Relaxed structures: Fm-3m MgO(100) on Fd-3m Ge(100)

9 cells of MgO(100) on 5 of Ge(100), with [01-1] along [01-3]; the film is strained by +0.8% and +0.8% in the plane and −0.2% along its normal. The learned potential PET-MAD placed the film on the substrate, for up to three pairs of terminations. DFT then relaxed up to 6 Å on each side of the interface, with the rest of the substrate held and the rest of the film rigid, and the same atoms of each slab alone.

The interface (80 Ge, 10 H, 81 Mg and 81 O atoms), relaxed in r2SCAN+rVV10:
252
Lattice="4.0008 8.0016 0 -8.0016 4.0008 0 0 0 56" pbc="T T F"
H -2.807 2.016 7.094
H -1.188 2.007 7.099
H -6.807 6.016 7.094
H -5.189 6.008 7.099
H -2.807 6.016 7.094
H -1.188 6.008 7.099
H 1.194 6.016 7.094
H 2.812 6.008 7.099
H -2.807 10.017 7.094
H -1.188 10.009 7.099
Ge -3.996 2.009 8.038
Ge 0.005 2.009 8.038
Ge -3.996 6.01 8.038
Ge 0.005 6.01 8.038
Ge -3.996 10.011 8.038
Ge 0.003 0.008 9.416
Ge -3.997 4.009 9.416
Ge 0.003 4.009 9.416
Ge -3.997 8.01 9.416
Ge 0.003 8.01 9.416
Ge -5.998 4.005 10.825
Ge -1.997 4.005 10.825
Ge 2.004 4.005 10.825
Ge -1.997 8.006 10.825
Ge 2.004 8.006 10.825
Ge -1.999 2.005 12.246
Ge -6 6.005 12.246
Ge -1.999 6.005 12.246
Ge 2.001 6.005 12.246
Ge -2 10.006 12.246
Ge -4.001 2 13.663
Ge 0 2 13.663
Ge -4.001 6.001 13.663
Ge 0 6.001 13.663
Ge -4.001 10.002 13.663
Ge 0 0 15.077
Ge -4.001 4.001 15.077
Ge 0 4.001 15.077
Ge -4.001 8.002 15.077
Ge 0 8.002 15.077
Ge -6.001 4.001 16.492
Ge -2 4.001 16.492
Ge 2 4.001 16.492
Ge -2 8.002 16.492
Ge 2 8.002 16.492
Ge -2 2 17.906
Ge -6.001 6.001 17.906
Ge -2 6.001 17.906
Ge 2 6.001 17.906
Ge -2 10.002 17.906
Ge -4.001 2 19.321
Ge 0 2 19.321
Ge -4.001 6.001 19.321
Ge 0 6.001 19.321
Ge -4.001 10.002 19.321
Ge 0 0 20.735
Ge -4.001 4.001 20.735
Ge 0 4.001 20.735
Ge -4.001 8.002 20.735
Ge 0 8.002 20.735
Ge -6.001 4.001 22.15
Ge -2 4.001 22.15
Ge 2 4.001 22.15
Ge -2 8.002 22.15
Ge 2 8.002 22.15
Ge -2 2 23.564
Ge -6.001 6.001 23.564
Ge -2 6.001 23.564
Ge 2 6.001 23.564
Ge -2 10.002 23.564
Ge -0.004 2.057 24.967
Ge -4.004 5.911 24.979
Ge -0.006 6.065 24.985
Ge -4.005 9.931 24.959
Ge 0.004 9.995 25.031
Ge -7.963 3.992 26.259
Ge 0.023 4.093 26.409
Ge -3.974 7.898 26.373
Ge -4.009 3.963 26.497
Ge -0.032 8.004 26.509
Ge -6.094 3.97 27.81
Ge -1.987 4.091 27.949
Ge -5.988 7.881 27.854
Ge -2.094 7.955 27.936
Ge 2.072 7.953 27.852
Ge -0.902 1.999 28.718
Ge -4.914 9.915 28.74
Ge -6.469 5.923 29.317
Ge -1.27 6.037 29.298
Ge -2.471 10.014 29.3
O -1.266 1.458 32.036
O -2.587 5.468 31.996
Mg 0.757 2.125 32.104
O -3.913 2.8 32.09
Mg -1.92 3.457 32.109
O -6.6 4.121 32.135
O 0.08 4.118 32.11
Mg -4.611 4.788 32.111
Mg 2.073 4.778 32.149
Mg -0.556 6.128 32.102
O -5.233 6.8 32.139
O 1.428 6.792 32.087
Mg -3.259 7.475 32.139
Mg 3.418 7.45 32.135
O -1.253 8.119 32.112
Mg 0.733 8.793 32.113
O -3.953 9.446 32.133
Mg -1.923 10.126 32.089
Mg -1.258 1.458 34.199
O 0.735 2.12 34.209
Mg -3.929 2.79 34.191
O -1.927 3.462 34.194
Mg -6.592 4.12 34.203
Mg 0.075 4.12 34.201
O -4.577 4.791 34.204
O 2.071 4.791 34.226
Mg -2.587 5.459 34.205
O -0.594 6.12 34.2
Mg -5.258 6.787 34.21
Mg 1.41 6.791 34.204
O -3.249 7.447 34.216
O 3.402 7.464 34.214
Mg -1.256 8.126 34.199
O 0.75 8.793 34.202
Mg -3.925 9.457 34.21
O -1.924 10.122 34.21
O -1.261 1.458 36.299
Mg 0.74 2.121 36.297
O -3.924 2.789 36.297
Mg -1.927 3.455 36.297
O -6.592 4.122 36.299
O 0.071 4.121 36.3
Mg -4.591 4.787 36.297
Mg 2.073 4.789 36.3
O -2.59 5.454 36.3
Mg -0.591 6.122 36.297
O -5.259 6.787 36.301
O 1.406 6.791 36.3
Mg -3.257 7.455 36.3
Mg 3.407 7.458 36.298
O -1.256 8.122 36.299
Mg 0.742 8.791 36.296
O -3.926 9.456 36.301
Mg -1.924 10.123 36.296
Mg -1.259 1.455 38.39
O 0.742 2.122 38.39
Mg -3.926 2.789 38.39
O -1.925 3.455 38.39
Mg -6.593 4.122 38.39
Mg 0.075 4.122 38.39
O -4.593 4.789 38.39
O 2.076 4.789 38.39
Mg -2.592 5.456 38.39
O -0.592 6.123 38.39
Mg -5.259 6.79 38.39
Mg 1.409 6.79 38.39
O -3.259 7.456 38.39
O 3.409 7.456 38.39
Mg -1.258 8.123 38.39
O 0.742 8.79 38.39
Mg -3.926 9.457 38.39
O -1.925 10.123 38.39
O -1.259 1.455 40.479
Mg 0.742 2.122 40.479
O -3.926 2.789 40.479
Mg -1.925 3.455 40.479
O -6.593 4.122 40.479
O 0.075 4.122 40.479
Mg -4.593 4.789 40.479
Mg 2.076 4.789 40.479
O -2.592 5.456 40.479
Mg -0.592 6.123 40.479
O -5.259 6.79 40.479
O 1.409 6.79 40.479
Mg -3.259 7.456 40.479
Mg 3.409 7.456 40.479
O -1.258 8.123 40.479
Mg 0.742 8.79 40.479
O -3.926 9.457 40.479
Mg -1.925 10.123 40.479
Mg -1.259 1.455 42.567
O 0.742 2.122 42.567
Mg -3.926 2.789 42.567
O -1.925 3.455 42.567
Mg -6.593 4.122 42.567
Mg 0.075 4.122 42.567
O -4.593 4.789 42.567
O 2.076 4.789 42.567
Mg -2.592 5.456 42.567
O -0.592 6.123 42.567
Mg -5.259 6.79 42.567
Mg 1.409 6.79 42.567
O -3.259 7.456 42.567
O 3.409 7.456 42.567
Mg -1.258 8.123 42.567
O 0.742 8.79 42.567
Mg -3.926 9.457 42.567
O -1.925 10.123 42.567
O -1.26 1.455 44.641
O -3.927 2.788 44.641
O -6.594 4.122 44.641
O 0.074 4.122 44.641
O -2.594 5.456 44.641
O -5.261 6.789 44.641
O 1.407 6.789 44.641
O -1.26 8.123 44.641
O -3.927 9.457 44.641
Mg 0.741 2.122 44.658
Mg -1.927 3.456 44.658
Mg -4.594 4.789 44.658
Mg 2.074 4.789 44.658
Mg -0.593 6.123 44.658
Mg -3.26 7.456 44.658
Mg 3.408 7.456 44.658
Mg 0.741 8.79 44.658
Mg -1.927 10.124 44.658
Mg -1.259 1.456 46.745
O 0.74 2.122 46.727
Mg -3.926 2.79 46.745
O -1.927 3.456 46.727
Mg -6.593 4.123 46.745
Mg 0.075 4.123 46.745
O -4.594 4.789 46.727
O 2.074 4.789 46.727
Mg -2.593 5.457 46.745
O -0.593 6.123 46.727
Mg -5.26 6.79 46.745
Mg 1.408 6.79 46.745
O -3.261 7.457 46.727
O 3.407 7.457 46.727
Mg -1.259 8.124 46.745
O 0.74 8.79 46.727
Mg -3.926 9.458 46.745
O -1.927 10.124 46.727
O -1.259 1.456 48.843
Mg 0.742 2.123 48.825
O -3.926 2.79 48.843
Mg -1.925 3.456 48.825
O -6.593 4.123 48.843
O 0.075 4.123 48.843
Mg -4.593 4.79 48.825
Mg 2.075 4.79 48.825
O -2.592 5.457 48.843
Mg -0.592 6.124 48.825
O -5.26 6.79 48.843
O 1.408 6.79 48.843
Mg -3.259 7.457 48.825
Mg 3.409 7.457 48.825
O -1.259 8.124 48.843
Mg 0.742 8.791 48.825
O -3.926 9.458 48.843
Mg -1.925 10.124 48.825

The strained slab of Fm-3m MgO(100) alone (81 Mg and 81 O atoms), relaxed in r2SCAN+rVV10:
162
Lattice="4.0008 8.0016 0 -8.0016 4.0008 0 0 0 30.24" pbc="T T F"
O -1.298 1.436 6.733
O -3.966 2.769 6.733
O -6.633 4.103 6.733
O 0.035 4.103 6.733
O -2.632 5.436 6.733
O -5.299 6.77 6.733
O 1.369 6.77 6.733
O -1.298 8.104 6.733
O -3.966 9.437 6.733
Mg 0.702 2.103 6.774
Mg -1.965 3.436 6.774
Mg -4.632 4.77 6.774
Mg 2.036 4.77 6.774
Mg -0.632 6.103 6.774
Mg -3.299 7.437 6.774
Mg 3.369 7.437 6.774
Mg 0.702 8.771 6.774
Mg -1.965 10.104 6.774
Mg -1.298 1.436 8.844
Mg -3.966 2.769 8.844
Mg -6.633 4.103 8.844
Mg 0.035 4.103 8.844
Mg -2.632 5.436 8.844
Mg -5.299 6.77 8.844
Mg 1.369 6.77 8.844
Mg -1.298 8.104 8.844
Mg -3.966 9.437 8.844
O 0.702 2.102 8.851
O -1.965 3.436 8.851
O -4.632 4.77 8.851
O 2.036 4.77 8.851
O -0.632 6.103 8.851
O -3.299 7.437 8.851
O 3.369 7.437 8.851
O 0.702 8.77 8.851
O -1.965 10.104 8.851
O -1.298 1.436 10.94
Mg 0.702 2.102 10.941
O -3.966 2.769 10.94
Mg -1.965 3.436 10.941
O -6.633 4.103 10.94
O 0.035 4.103 10.94
Mg -4.632 4.77 10.941
Mg 2.036 4.77 10.941
O -2.632 5.436 10.94
Mg -0.632 6.103 10.941
O -5.299 6.77 10.94
O 1.369 6.77 10.94
Mg -3.299 7.437 10.941
Mg 3.369 7.437 10.941
O -1.298 8.104 10.94
Mg 0.702 8.77 10.941
O -3.966 9.437 10.94
Mg -1.965 10.104 10.941
Mg -1.298 1.435 13.032
O 0.702 2.102 13.032
Mg -3.966 2.769 13.032
O -1.965 3.436 13.032
Mg -6.633 4.103 13.032
Mg 0.035 4.103 13.032
O -4.632 4.769 13.032
O 2.036 4.769 13.032
Mg -2.632 5.436 13.032
O -0.632 6.103 13.032
Mg -5.299 6.77 13.032
Mg 1.369 6.77 13.032
O -3.299 7.437 13.032
O 3.369 7.437 13.032
Mg -1.298 8.103 13.032
O 0.702 8.77 13.032
Mg -3.966 9.437 13.032
O -1.965 10.104 13.032
O -1.298 1.435 15.12
Mg 0.702 2.102 15.12
O -3.966 2.769 15.12
Mg -1.965 3.436 15.12
O -6.633 4.103 15.12
O 0.035 4.103 15.12
Mg -4.632 4.769 15.12
Mg 2.036 4.769 15.12
O -2.632 5.436 15.12
Mg -0.632 6.103 15.12
O -5.299 6.77 15.12
O 1.369 6.77 15.12
Mg -3.299 7.437 15.12
Mg 3.369 7.437 15.12
O -1.298 8.103 15.12
Mg 0.702 8.77 15.12
O -3.966 9.437 15.12
Mg -1.965 10.104 15.12
Mg -1.298 1.435 17.209
O 0.702 2.102 17.209
Mg -3.966 2.769 17.209
O -1.965 3.436 17.209
Mg -6.633 4.103 17.209
Mg 0.035 4.103 17.209
O -4.632 4.769 17.209
O 2.036 4.769 17.209
Mg -2.632 5.436 17.209
O -0.632 6.103 17.209
Mg -5.299 6.77 17.209
Mg 1.369 6.77 17.209
O -3.299 7.437 17.209
O 3.369 7.437 17.209
Mg -1.298 8.103 17.209
O 0.702 8.77 17.209
Mg -3.966 9.437 17.209
O -1.965 10.104 17.209
O -1.3 1.435 19.283
Mg 0.701 2.102 19.3
O -3.967 2.769 19.283
Mg -1.966 3.436 19.3
O -6.634 4.103 19.283
O 0.034 4.103 19.283
Mg -4.634 4.77 19.3
Mg 2.034 4.77 19.3
O -2.633 5.436 19.283
Mg -0.633 6.103 19.3
O -5.301 6.77 19.283
O 1.367 6.77 19.283
Mg -3.3 7.437 19.3
Mg 3.368 7.437 19.3
O -1.3 8.103 19.283
Mg 0.701 8.77 19.3
O -3.967 9.437 19.283
Mg -1.966 10.104 19.3
Mg -1.299 1.436 21.387
O 0.7 2.103 21.368
Mg -3.966 2.77 21.387
O -1.967 3.436 21.368
Mg -6.633 4.104 21.387
Mg 0.035 4.104 21.387
O -4.634 4.77 21.368
O 2.034 4.77 21.368
Mg -2.633 5.437 21.387
O -0.633 6.103 21.368
Mg -5.3 6.771 21.387
Mg 1.368 6.771 21.387
O -3.301 7.437 21.368
O 3.368 7.437 21.368
Mg -1.299 8.104 21.387
O 0.7 8.771 21.368
Mg -3.966 9.438 21.387
O -1.967 10.104 21.368
O -1.299 1.436 23.484
Mg 0.702 2.103 23.467
O -3.966 2.77 23.484
Mg -1.965 3.437 23.467
O -6.633 4.104 23.484
O 0.035 4.104 23.484
Mg -4.633 4.77 23.467
Mg 2.036 4.77 23.467
O -2.632 5.437 23.484
Mg -0.632 6.104 23.467
O -5.3 6.771 23.484
O 1.369 6.771 23.484
Mg -3.299 7.438 23.467
Mg 3.369 7.438 23.467
O -1.299 8.104 23.484
Mg 0.702 8.771 23.467
O -3.966 9.438 23.484
Mg -1.965 10.105 23.467
